Relaxed crystal structures

(H3O)2SnCl6 (P321), relaxed in r2SCAN+rVV10:
{"group": "P321", "cell": {"a": 6.687, "c": 6.228}, "sites": [["Sn", "1a", 0, 0, 0], ["O", "2d", "1/3", "2/3", 0.2904], ["H", "6g", 0.1873, 0.5235, 0.2485], ["Cl", "6g", 0.1306, 0.3368, 0.7677]]}

Cl2O (I41/amd), relaxed in r2SCAN+rVV10:
{"group": "I4_1/amd", "origin": 2, "cell": {"a": 7.536, "c": 8.86}, "sites": [["O", "8e", 0, 0.25, 0.0897], ["Cl", "16h", 0, 0.4403, 0.1969]]}

HCl (P213), relaxed in r2SCAN+rVV10:
{"group": "P2_13", "cell": {"a": 5.283}, "sites": [["Cl", "4a", -0.0045, -0.0045, -0.0045], ["H", "4a", 0.1366, 0.1366, 0.1366]]}

HCl (P63/m), relaxed in r2SCAN+rVV10:
{"group": "P6_3/m", "cell": {"a": 6.347, "c": 6.485}, "sites": [["Cl", "6h", 0.6578, 0.6515, 0.25], ["H", "6h", 0.6221, 0.8353, 0.25]]}

HClO (Cmc21), relaxed in r2SCAN+rVV10:
{"group": "Cmc2_1", "cell": {"a": 4.922, "b": 7.411, "c": 4.792}, "sites": [["O", "4a", 0, 0.0817, 0.25], ["H", "4a", 0, 0.0365, 0.444], ["Cl", "4a", 0, 0.3084, 0.2692]]}

HCl (R3), relaxed in r2SCAN+rVV10:
{"group": "R3", "cell": {"a": 10.359, "c": 3.864}, "sites": [["Cl", "9b", 0.2315, 0.1068, 0], ["H", "9b", 0.14, 0.1578, -0.0031]]}

HCl (P63/mcm), relaxed in r2SCAN+rVV10:
{"group": "P6_3/mcm", "cell": {"a": 6.368, "c": 6.505}, "sites": [["Cl", "6g", 0.3228, 0, 0.25], ["H", "6g", 0.5257, 0, 0.25]]}
